Relaxed structures: Fd-3m MgAl2O4(110) on P-4m2 HgCdTe2(100) [zincblende (110)]

2 cells of MgAl2O4(110) on 3 of HgCdTe2(100), with [001] along [011]; the film is strained by −0.4% and −1.0% in the plane and +0.5% along its normal. The learned potential PET-MAD placed the film on the substrate, for up to three pairs of terminations. DFT then relaxed up to 6 Å on each side of the interface, with the rest of the substrate held and the rest of the film rigid, and the same atoms of each slab alone.

The interface (56 Al, 15 Cd, 15 Hg, 28 Mg, 112 O and 30 Te atoms), relaxed in r2SCAN+rVV10:
256
Lattice="4.6089 6.5552 0 -9.2178 6.5552 0 0 0 56" pbc="T T F"
Te -2.307 4.779 6.511
Te 2.302 4.779 6.511
Te -2.307 11.334 6.511
Hg -4.61 6.106 7.309
Hg -0.001 6.106 7.309
Hg -4.61 12.661 7.309
Cd -2.302 3.359 8.951
Cd 2.307 3.359 8.951
Cd -2.302 9.914 8.951
Te 0.002 1.704 9.053
Te -4.607 8.259 9.053
Te 0.002 8.259 9.053
Hg 0 0 11.333
Te -2.304 4.909 11.333
Te 2.304 4.909 11.333
Hg -4.609 6.555 11.333
Hg 0 6.555 11.333
Te -2.304 11.464 11.333
Te 0 1.646 13.638
Cd -2.304 3.278 13.638
Cd 2.305 3.278 13.638
Te -4.609 8.201 13.638
Te 0 8.201 13.638
Cd -2.304 9.833 13.638
Hg 0 0 15.942
Te -2.304 4.909 15.942
Te 2.304 4.909 15.942
Hg -4.609 6.555 15.942
Hg 0 6.555 15.942
Te -2.304 11.464 15.942
Te 0 1.646 18.247
Cd -2.304 3.278 18.247
Cd 2.305 3.278 18.247
Te -4.609 8.201 18.247
Te 0 8.201 18.247
Cd -2.304 9.833 18.247
Hg 0 0 20.551
Te -2.304 4.909 20.551
Te 2.304 4.909 20.551
Hg -4.609 6.555 20.551
Hg 0 6.555 20.551
Te -2.304 11.464 20.551
Te 0 1.646 22.855
Cd -2.304 3.278 22.855
Cd 2.305 3.278 22.855
Te -4.609 8.201 22.855
Te 0 8.201 22.855
Cd -2.304 9.833 22.855
Te -7.028 5.207 24.965
Hg 0.102 6.313 25.019
Te 2.411 4.79 25.232
Te -2.286 4.888 25.168
Hg -4.528 6.563 25.183
Hg -0.216 0.326 25.343
Cd -2.599 9.601 26.595
Te -0.139 8.364 26.927
Cd -2.35 3.24 27.433
Cd -6.891 9.486 27.389
Te -4.443 7.924 27.696
Te -0.137 1.624 27.755
O -6.102 10.37 29.243
O 0.052 5.896 29.355
O -3.201 2.746 29.511
O -7.955 5.949 29.49
Al 0.382 7.617 29.469
Al -4.601 11.213 29.605
Mg 1.772 5.239 30.44
Mg -1.374 5.292 30.553
O -0.725 8.536 30.612
Mg -6.125 8.711 30.569
O -3.34 5.259 30.737
Mg -2.646 8.59 30.684
O -3.479 10.302 30.66
O 1.239 1.933 30.822
O -0.927 3.482 30.831
Al -4.186 3.685 30.78
Al -6.729 5.532 30.78
O -5.551 6.85 30.773
O 3.796 5.545 30.911
Al -8.876 6.987 30.924
O 1.529 7.212 30.858
Al -2.074 2.174 30.954
O -5.563 4.475 31.691
O -0.833 1.331 32.016
Al -4.332 6.196 31.983
O -3.369 2.781 32.122
Al 0.276 2.899 32.069
O -7.881 5.965 32.108
O 1.338 4.438 32.24
Al 0.236 7.736 32.2
Al -4.429 11.035 32.233
O -0.861 6.228 32.265
O -3.272 7.71 32.254
O -5.495 9.507 32.283
O -3.326 5.499 33.533
O -5.336 6.924 33.541
Mg -1.47 10.269 33.506
O 1.315 2.23 33.584
Mg -2.621 3.729 33.628
O -0.725 3.682 33.583
Al 2.509 3.675 33.562
Al 0.226 5.299 33.55
Al -2.085 6.941 33.556
O 1.19 6.949 33.6
Mg 3.103 6.939 33.566
Mg -7.238 7.002 33.615
O -0.883 8.423 33.556
Al -4.399 8.575 33.561
O -3.403 10.211 33.564
O -5.478 11.688 33.617
O 1.314 4.406 34.839
O -0.869 6.215 34.838
O -3.295 7.683 34.839
O -5.478 9.493 34.838
Al 0.222 2.852 34.996
Al -4.387 6.13 34.996
Al 0.222 7.768 34.995
Al -4.387 11.046 34.995
O -0.869 1.298 35.153
O -3.295 2.767 35.153
O -5.478 4.576 35.153
O -7.903 6.044 35.153
Al 0.223 0.394 36.427
Al -2.082 2.032 36.428
O 1.191 2.038 36.427
O -0.864 3.498 36.427
Al -4.386 3.672 36.427
Al -6.691 5.31 36.428
O -3.418 5.316 36.427
Mg -1.496 5.317 36.428
Mg 1.941 5.304 36.428
O -5.473 6.776 36.427
O 1.308 7.122 36.428
Mg -6.105 8.594 36.428
Mg -2.668 8.582 36.428
O -0.747 8.584 36.428
O -3.301 10.4 36.428
O -5.355 11.861 36.428
O -0.869 1.299 37.702
O -3.295 2.767 37.703
O -5.478 4.577 37.702
O -7.904 6.045 37.703
Al 0.222 2.852 37.859
Al -4.387 6.13 37.859
Al 0.222 7.769 37.86
Al -4.387 11.046 37.86
O 1.314 4.406 38.016
O -0.869 6.215 38.016
O -3.295 7.683 38.016
O -5.478 9.492 38.016
O 1.308 2.206 39.292
Mg -2.668 3.665 39.292
O -0.746 3.667 39.291
Al 2.526 3.671 39.292
Al 0.223 5.311 39.291
O -3.301 5.484 39.292
Mg -7.277 6.943 39.292
O -5.355 6.945 39.291
Al -2.082 6.949 39.292
O 1.191 6.955 39.291
Mg 3.113 6.955 39.292
O -0.864 8.414 39.291
Al -4.386 8.588 39.291
O -3.418 10.232 39.291
Mg -1.496 10.233 39.292
O -5.473 11.692 39.291
O 1.314 4.406 40.567
O -0.869 6.215 40.566
O -3.295 7.683 40.567
O -5.478 9.493 40.566
Al 0.222 2.852 40.724
Al -4.387 6.13 40.724
Al 0.222 7.768 40.723
Al -4.387 11.046 40.723
O -0.869 1.298 40.88
O -3.295 2.767 40.88
O -5.478 4.576 40.88
O -7.903 6.044 40.88
Al 0.223 0.394 42.155
Al -2.082 2.032 42.156
O 1.191 2.038 42.155
O -0.864 3.498 42.155
Al -4.386 3.672 42.155
Al -6.691 5.31 42.156
O -3.418 5.316 42.155
Mg -1.496 5.317 42.156
Mg 1.941 5.304 42.156
O -5.473 6.776 42.155
O 1.308 7.122 42.156
Mg -6.105 8.594 42.156
Mg -2.668 8.582 42.156
O -0.747 8.584 42.156
O -3.301 10.4 42.156
O -5.355 11.861 42.156
O -0.869 1.299 43.43
O -3.295 2.767 43.431
O -5.478 4.577 43.43
O -7.904 6.045 43.431
Al 0.222 2.852 43.587
Al -4.387 6.13 43.587
Al 0.222 7.769 43.587
Al -4.387 11.046 43.587
O 1.314 4.406 43.744
O -0.869 6.215 43.744
O -3.295 7.683 43.744
O -5.478 9.492 43.744
O 1.299 2.224 45.013
Mg -2.624 3.732 44.962
O -0.729 3.663 45.011
Al 2.515 3.655 45.024
Al 0.209 5.293 45.022
O -3.31 5.502 45.013
O -5.338 6.941 45.011
Al -2.093 6.932 45.024
O 1.2 6.939 44.986
Mg -7.233 7.01 44.962
Mg 3.127 6.974 45.039
O -0.882 8.416 44.989
Al -4.4 8.571 45.022
O -3.408 10.217 44.986
Mg -1.482 10.252 45.039
O -5.491 11.693 44.989
O 1.325 4.42 46.31
O -0.858 6.231 46.331
O -3.284 7.698 46.31
Al 0.211 7.751 46.337
O -5.467 9.508 46.331
Al -4.398 11.028 46.337
O -3.327 2.739 46.452
O -7.936 6.016 46.452
Al 0.255 2.891 46.557
Al -4.354 6.169 46.557
O -0.875 1.289 46.706
O -5.484 4.566 46.706
Al -2.112 2.208 47.72
Al -4.221 3.699 47.731
Al -6.721 5.486 47.72
Al -8.829 6.977 47.731
O 1.244 1.971 47.804
O -0.94 3.528 47.794
O -3.365 5.248 47.804
O -5.549 6.806 47.794
O 1.432 7.162 47.789
O -0.778 8.701 47.824
O -3.177 10.44 47.789
O -5.387 11.979 47.824
Mg 1.918 5.315 47.87
Mg -2.691 8.592 47.87
Mg -1.469 5.35 48.139
Mg -6.078 8.628 48.139
Al 0.249 7.795 49.009
Al -4.359 11.073 49.009
O -3.323 2.721 49.078
O -7.932 5.999 49.078
O -0.614 6.441 49.506
O -5.223 9.719 49.506

The strained slab of Fd-3m MgAl2O4(110) alone (56 Al, 28 Mg and 112 O atoms), relaxed in r2SCAN+rVV10:
196
Lattice="4.6089 6.5552 0 -9.2178 6.5552 0 0 0 33.6" pbc="T T F"
O 0.018 6.054 6.681
O -4.591 9.332 6.681
O -3.277 2.662 6.9
O -7.885 5.94 6.899
Al 0.354 7.708 7.025
Al -4.255 10.986 7.025
Mg -1.401 5.317 7.883
Mg 1.688 5.357 7.945
Mg -6.01 8.594 7.883
Mg -2.921 8.635 7.945
O 3.739 5.34 7.975
O -0.869 8.618 7.975
O 1.279 1.968 8.111
O -3.33 5.245 8.111
O -0.927 3.509 8.218
Al -4.218 3.693 8.177
O -5.536 6.786 8.218
Al -8.827 6.971 8.177
Al -2.101 2.215 8.317
Al -6.71 5.492 8.317
O 1.472 7.225 8.366
O -3.137 10.503 8.366
O -0.83 1.27 9.26
O -5.438 4.548 9.26
Al 0.298 2.877 9.408
Al -4.31 6.155 9.408
O -3.377 2.791 9.523
O -7.986 6.069 9.523
O 1.331 4.437 9.638
O -3.278 7.715 9.638
O -0.851 6.236 9.655
Al 0.224 7.758 9.669
O -5.459 9.513 9.655
Al -4.384 11.036 9.669
O 1.307 2.235 10.949
Al 2.514 3.672 10.945
O -3.302 5.513 10.949
Al -2.095 6.95 10.945
Mg 3.127 6.976 10.924
Mg -1.482 10.254 10.924
Mg -2.628 3.739 11.027
O -0.73 3.658 10.968
Al 0.212 5.292 10.956
O -5.339 6.936 10.968
Mg -7.237 7.017 11.027
O 1.2 6.951 11.025
O -0.887 8.422 10.98
Al -4.397 8.569 10.956
O -3.409 10.229 11.025
O -5.496 11.699 10.98
O 1.309 4.409 12.239
O -0.874 6.219 12.238
O -3.3 7.687 12.239
O -5.483 9.496 12.238
Al 0.217 2.856 12.395
Al -4.392 6.133 12.395
Al 0.217 7.772 12.395
Al -4.392 11.049 12.395
O -0.874 1.302 12.552
O -3.3 2.77 12.552
O -5.483 4.579 12.552
O -7.908 6.048 12.552
Al 0.218 0.398 13.827
Al -2.087 2.036 13.828
O 1.186 2.042 13.827
O -0.869 3.501 13.827
Al -4.391 3.675 13.827
Al -6.696 5.313 13.828
O -3.423 5.319 13.827
Mg -1.501 5.32 13.828
Mg 1.936 5.308 13.828
O -5.478 6.779 13.827
O 1.303 7.126 13.828
Mg -6.11 8.598 13.828
Mg -2.673 8.585 13.828
O -0.751 8.587 13.827
O -3.306 10.403 13.828
O -5.36 11.864 13.827
O -0.874 1.302 15.102
O -3.3 2.77 15.103
O -5.483 4.58 15.102
O -7.909 6.048 15.103
Al 0.217 2.855 15.259
Al -4.392 6.133 15.259
Al 0.217 7.772 15.259
Al -4.392 11.05 15.259
O 1.309 4.409 15.416
O -0.874 6.218 15.416
O -3.3 7.687 15.416
O -5.483 9.496 15.416
O 1.303 2.209 16.692
Mg -2.673 3.669 16.692
O -0.751 3.671 16.691
Al 2.521 3.674 16.692
Al 0.218 5.314 16.691
O -3.306 5.487 16.692
Mg -7.282 6.946 16.692
O -5.36 6.948 16.691
Al -2.087 6.952 16.692
O 1.186 6.958 16.691
Mg 3.108 6.959 16.692
O -0.869 8.418 16.691
Al -4.391 8.592 16.691
O -3.423 10.236 16.691
Mg -1.501 10.236 16.692
O -5.478 11.695 16.691
O 1.309 4.409 17.967
O -0.874 6.219 17.966
O -3.3 7.687 17.967
O -5.483 9.496 17.966
Al 0.217 2.856 18.123
Al -4.392 6.133 18.123
Al 0.217 7.772 18.123
Al -4.392 11.049 18.123
O -0.874 1.302 18.28
O -3.3 2.77 18.28
O -5.483 4.579 18.28
O -7.908 6.048 18.28
Al 0.218 0.398 19.555
Al -2.087 2.036 19.555
O 1.186 2.042 19.555
O -0.869 3.501 19.555
Al -4.391 3.675 19.555
Al -6.696 5.313 19.555
O -3.423 5.319 19.555
Mg -1.501 5.32 19.556
Mg 1.936 5.308 19.556
O -5.478 6.779 19.555
O 1.303 7.126 19.555
Mg -6.11 8.598 19.556
Mg -2.673 8.585 19.556
O -0.751 8.587 19.555
O -3.306 10.403 19.555
O -5.36 11.864 19.555
O -0.874 1.302 20.83
O -3.3 2.77 20.831
O -5.483 4.58 20.83
O -7.909 6.048 20.831
Al 0.217 2.855 20.987
Al -4.392 6.133 20.987
Al 0.217 7.772 20.987
Al -4.392 11.05 20.987
O 1.309 4.409 21.144
O -0.874 6.218 21.144
O -3.3 7.687 21.144
O -5.483 9.496 21.144
O 1.294 2.228 22.413
Mg -2.629 3.736 22.362
O -0.734 3.667 22.41
Al 2.51 3.658 22.424
Al 0.204 5.297 22.422
O -3.315 5.505 22.413
O -5.343 6.944 22.41
Al -2.098 6.936 22.424
O 1.195 6.943 22.386
Mg -7.238 7.013 22.362
Mg 3.122 6.977 22.439
O -0.887 8.419 22.389
Al -4.405 8.574 22.422
O -3.413 10.22 22.386
Mg -1.486 10.255 22.439
O -5.496 11.697 22.389
O 1.32 4.424 23.71
O -0.863 6.234 23.731
O -3.289 7.702 23.71
Al 0.206 7.754 23.736
O -5.472 9.512 23.731
Al -4.403 11.032 23.736
O -3.332 2.742 23.852
O -7.941 6.019 23.852
Al 0.25 2.895 23.956
Al -4.359 6.172 23.956
O -0.88 1.292 24.106
O -5.489 4.569 24.106
Al -2.117 2.212 25.12
Al -4.225 3.703 25.131
Al -6.726 5.489 25.12
Al -8.834 6.98 25.131
O 1.239 1.974 25.204
O -0.945 3.532 25.194
O -3.37 5.252 25.204
O -5.554 6.809 25.194
O 1.427 7.165 25.189
O -0.783 8.704 25.224
O -3.182 10.443 25.189
O -5.392 11.982 25.224
Mg 1.913 5.318 25.27
Mg -2.696 8.596 25.27
Mg -1.474 5.354 25.539
Mg -6.083 8.631 25.539
Al 0.244 7.799 26.409
Al -4.364 11.076 26.409
O -3.328 2.724 26.478
O -7.937 6.002 26.478
O -0.619 6.445 26.906
O -5.228 9.723 26.906

The interface (56 Al, 15 Cd, 15 Hg, 28 Mg, 112 O and 30 Te atoms), relaxed in r2SCAN+rVV10:
256
Lattice="4.6089 6.5552 0 -9.2178 6.5552 0 0 0 57.6" pbc="T T F"
Te 0.003 1.511 7.259
Te -4.606 8.066 7.259
Te 0.003 8.066 7.259
Cd -2.301 2.846 8.079
Cd -6.91 9.401 8.079
Cd -2.301 9.401 8.079
Hg 0.003 0.12 9.682
Hg -4.606 6.675 9.682
Hg 0.003 6.675 9.682
Te -6.912 4.975 9.85
Te -2.304 4.975 9.85
Te 2.305 4.975 9.85
Te 0 1.646 12.104
Cd -2.304 3.278 12.104
Cd 2.305 3.278 12.104
Te -4.609 8.201 12.104
Te 0 8.201 12.104
Cd -2.304 9.833 12.104
Hg 0 0 14.409
Te -2.304 4.909 14.409
Te 2.304 4.909 14.409
Hg -4.609 6.555 14.409
Hg 0 6.555 14.409
Te -2.304 11.464 14.409
Te 0 1.646 16.713
Cd -2.304 3.278 16.713
Cd 2.305 3.278 16.713
Te -4.609 8.201 16.713
Te 0 8.201 16.713
Cd -2.304 9.833 16.713
Hg 0 0 19.018
Te -2.304 4.909 19.018
Te 2.304 4.909 19.018
Hg -4.609 6.555 19.018
Hg 0 6.555 19.018
Te -2.304 11.464 19.018
Te 0 1.646 21.322
Cd -2.304 3.278 21.322
Cd 2.305 3.278 21.322
Te -4.609 8.201 21.322
Te 0 8.201 21.322
Cd -2.304 9.833 21.322
Hg 0 0 23.627
Te -2.304 4.909 23.627
Te 2.304 4.909 23.627
Hg -4.609 6.555 23.627
Hg 0 6.555 23.627
Te -2.304 11.464 23.627
Te -0.117 1.783 25.838
Te -4.45 8.404 25.751
Cd -6.915 9.802 25.927
Cd -2.426 3.41 26.041
Cd -2.085 9.871 26.006
Te 0.068 8.073 26.073
Hg 4.277 6.089 27.455
Te -6.818 5.539 27.593
Hg 0.224 5.931 27.945
Hg -4.215 6.934 27.984
Te 2.432 4.42 28.459
Te -2.325 4.883 28.49
O -5.057 6.733 30.021
O 0.1 2.909 30.148
Al -6.22 5.403 30.261
O 2.085 7.22 30.333
O -2.637 10.428 30.39
Al -1.378 2.062 30.463
Mg 0.228 4.52 31.377
Mg -4.403 7.902 31.417
Mg -7.933 8.091 31.394
Mg -3.265 4.672 31.464
O -7.34 6.137 31.509
O -2.579 2.843 31.559
O -5.18 4.548 31.553
O -0.33 6.388 31.566
O -2.511 7.964 31.636
O -4.985 9.704 31.628
O 2.08 4.718 31.697
Al 0.837 7.735 31.651
Al -1.693 9.536 31.688
Al -3.798 11.027 31.692
O -0.567 1.142 31.797
Al 2.937 6.233 31.799
O -0.371 8.673 32.654
Al -1.529 7.025 32.842
O -5.01 11.892 32.781
Al -6.148 10.31 32.899
Al -6.12 5.492 33.022
O 1.957 7.227 32.988
O -2.584 10.509 32.971
Al -1.516 2.18 33.105
O -0.433 3.706 33.114
O -2.626 5.509 33.084
O -5.039 7 33.102
O -7.248 8.791 33.094
O -2.507 3.009 34.435
Al 0.797 2.999 34.408
O 2.012 4.437 34.427
Al -1.518 4.645 34.398
O -5.027 4.81 34.411
O -7.097 6.284 34.418
Al -3.813 6.285 34.396
O -0.573 6.279 34.39
O -2.586 7.722 34.4
Al -6.13 7.92 34.396
O -5.178 9.542 34.416
Mg 0.175 9.525 34.369
Mg -4.404 12.819 34.393
O -0.428 1.528 34.468
Mg 1.318 6.205 34.484
Mg -3.278 9.5 34.462
O -0.428 3.73 35.684
O -2.611 5.539 35.684
O -5.037 7.007 35.684
O -7.22 8.817 35.684
Al -1.519 2.177 35.841
Al -6.128 5.454 35.841
Al -1.519 7.093 35.841
Al -6.128 10.37 35.841
O 1.997 7.178 35.998
O -0.429 8.647 35.998
O -2.612 10.456 35.998
O -5.038 11.924 35.998
O -0.551 1.361 37.273
O -2.606 2.823 37.273
O -5.16 4.639 37.273
Mg -3.239 4.641 37.273
Mg 0.198 4.628 37.273
O 2.12 4.629 37.273
O -7.215 6.1 37.273
Al 3.088 6.273 37.273
O -0.433 6.447 37.272
Mg -7.847 7.918 37.273
Mg -4.41 7.906 37.273
O -2.489 7.907 37.273
Al 0.785 7.913 37.273
Al -1.521 9.551 37.273
O -5.042 9.725 37.272
Al -3.824 11.19 37.273
O 1.998 7.178 38.548
O -0.428 8.646 38.548
O -2.611 10.456 38.548
O -5.037 11.924 38.548
Al -1.519 2.176 38.705
Al -6.128 5.454 38.705
Al -1.519 7.093 38.705
Al -6.128 10.371 38.705
O -0.429 3.73 38.862
O -2.612 5.539 38.862
O -5.038 7.008 38.862
O -7.221 8.817 38.862
O -0.433 1.531 40.136
O -2.489 2.99 40.137
Al 0.785 2.996 40.137
O 2.003 4.462 40.137
Al -1.521 4.634 40.137
O -5.042 4.808 40.136
O -7.097 6.268 40.137
Al -3.824 6.274 40.137
O -0.551 6.278 40.137
Mg 1.37 6.279 40.137
O -2.606 7.739 40.137
Al -6.129 7.912 40.137
Mg 0.199 9.545 40.137
O -5.16 9.555 40.137
Mg -3.239 9.557 40.137
Mg -4.41 12.822 40.137
O -0.428 3.73 41.412
O -2.611 5.539 41.412
O -5.037 7.007 41.412
O -7.22 8.817 41.412
Al -1.519 2.177 41.569
Al -6.128 5.454 41.569
Al -1.519 7.093 41.569
Al -6.128 10.37 41.569
O 1.997 7.178 41.726
O -0.429 8.647 41.726
O -2.612 10.456 41.726
O -5.038 11.924 41.726
O -0.551 1.361 43.001
O -2.606 2.823 43.001
O -5.16 4.639 43.001
Mg -3.239 4.641 43.001
Mg 0.198 4.628 43.001
O 2.12 4.629 43.001
O -7.215 6.1 43.001
Al 3.088 6.273 43.001
O -0.433 6.447 43
Mg -7.847 7.918 43.001
Mg -4.41 7.906 43.001
O -2.489 7.907 43.001
Al 0.785 7.913 43.001
Al -1.521 9.551 43.001
O -5.042 9.725 43
Al -3.824 11.19 43.001
O 1.998 7.178 44.276
O -0.428 8.646 44.276
O -2.611 10.456 44.276
O -5.037 11.924 44.276
Al -1.519 2.176 44.433
Al -6.128 5.454 44.433
Al -1.519 7.093 44.433
Al -6.128 10.371 44.433
O -0.429 3.73 44.59
O -2.612 5.539 44.59
O -5.038 7.008 44.59
O -7.221 8.817 44.59
O -0.416 1.529 45.835
O -2.498 3.006 45.831
O -5.025 4.807 45.835
Mg 1.326 6.213 45.807
O -7.107 6.283 45.831
Mg -3.282 9.491 45.807
Al 0.796 3.013 45.869
O 2.012 4.443 45.858
Al -1.507 4.652 45.867
Al -3.813 6.29 45.869
O -0.568 6.282 45.856
O -2.596 7.721 45.858
Al -6.116 7.929 45.867
Mg 0.184 9.526 45.885
O -5.177 9.559 45.856
Mg -4.425 12.804 45.885
Al -1.509 2.194 47.182
O -0.439 3.714 47.176
Al -6.118 5.472 47.182
O -2.622 5.525 47.155
O -5.048 6.992 47.176
O -7.231 8.802 47.155
O 2.03 7.206 47.297
O -2.579 10.484 47.297
Al -1.552 7.054 47.402
Al -6.161 10.331 47.402
O -0.422 8.656 47.551
O -5.031 11.934 47.551
O -2.729 2.783 48.635
O 2.067 4.697 48.65
O -7.338 6.061 48.635
Al 2.923 6.246 48.576
O -0.357 6.417 48.639
Al 0.815 7.737 48.565
O -2.542 7.974 48.65
Al -1.686 9.524 48.576
O -4.966 9.694 48.639
Al -3.794 11.014 48.565
O -0.519 1.244 48.669
O -5.128 4.521 48.669
Mg -3.215 4.63 48.715
Mg -7.824 7.908 48.715
Mg 0.172 4.595 48.985
Mg -4.437 7.872 48.985
Al -1.547 2.15 49.854
Al -6.156 5.427 49.854
O 2.026 7.224 49.923
O -2.583 10.502 49.923
O -0.684 3.503 50.351
O -5.293 6.781 50.351
